Relaxed structures from a DFT study of the reaction BH3(g) + Cl* → BH2* + HCl(g) (exchange with a surface group; the two bonds swap partners) at a surface Si atom on Cl-covered Si(110)

They can include metastable forms and reference structures, such as a clean host or a free molecule. Learned potentials proposed many of the starting structures, and made any amorphous part.

A slab (BCl11H14Si60), relaxed in r2SCAN+rVV10 with the first 24 atoms held:
86
Lattice="11.5311 0 0 0 10.8716 0 0 0 25" pbc="T T F"
H 0 0.499 6
H 3.844 0.499 6
H 7.687 0.499 6
H 1.922 3.578 6
H 5.766 3.578 6
H 9.609 3.578 6
H 0 5.934 6
H 3.844 5.934 6
H 7.687 5.934 6
H 1.922 9.014 6
H 5.766 9.014 6
H 9.609 9.014 6
Si 0 1.359 7.217
Si 3.844 1.359 7.217
Si 7.687 1.359 7.217
Si 1.922 2.718 7.217
Si 5.766 2.718 7.217
Si 9.609 2.718 7.217
Si 0 6.795 7.217
Si 3.844 6.795 7.217
Si 7.687 6.795 7.217
Si 1.922 8.154 7.217
Si 5.766 8.154 7.217
Si 9.609 8.154 7.217
Si 7.693 0.004 9.139
Si 1.918 4.086 9.122
Si 5.767 4.075 9.125
Si 3.847 5.434 9.118
Si 7.692 5.427 9.117
Si 11.526 5.445 9.145
Si 1.918 9.506 9.145
Si 5.771 9.517 9.132
Si 9.61 9.516 9.122
Si 0.002 10.867 9.12
Si 3.84 10.864 9.123
Si 9.615 4.066 9.15
Si 0.018 1.341 11.038
Si 3.839 1.351 11.035
Si 1.921 2.71 11.024
Si 5.768 2.696 11.026
Si 3.845 6.82 11.013
Si 7.693 6.8 11.017
Si 9.594 8.173 11.047
Si 7.691 1.361 11.069
Si 9.626 2.699 11.082
Si 11.516 6.812 11.074
Si 1.919 8.152 11.084
Si 5.776 8.161 11.055
Si 3.857 5.38 12.847
Si 1.905 4.096 12.916
Si 5.773 4.066 12.912
Si 7.695 5.395 12.888
Si 9.579 9.582 12.935
Si 0.026 10.815 12.928
Si 7.654 0.062 13.037
Si 9.617 4.063 13.013
Si 11.519 5.433 12.987
Si 1.962 9.472 13.047
Si 5.768 9.548 12.968
Si 3.84 10.87 12.958
Si 3.957 6.715 14.73
Si 7.747 6.814 14.718
Si 11.523 1.346 14.77
Si 3.863 1.454 14.775
Si 1.886 2.679 14.757
Si 5.815 8.096 14.802
Si 9.626 8.166 14.769
Si 7.547 1.517 14.917
Si 9.588 2.638 14.901
Si 5.669 2.909 14.924
Si 0.003 6.841 14.872
Si 2.015 8.006 14.938
Cl 7.816 5.882 16.537
Cl 0.19 0.388 16.573
Cl 3.813 0.495 16.592
Cl 1.758 3.575 16.601
Cl 4.247 5.625 16.553
Cl 9.437 9.025 16.621
B 5.305 3.746 16.747
Cl 5.786 8.798 16.729
Cl 7.458 0.71 16.81
Cl 9.729 3.332 16.83
Cl 11.359 6.092 16.772
Cl 2.126 8.645 16.888
H 4.412 3.192 17.301
H 6.227 4.1 17.401
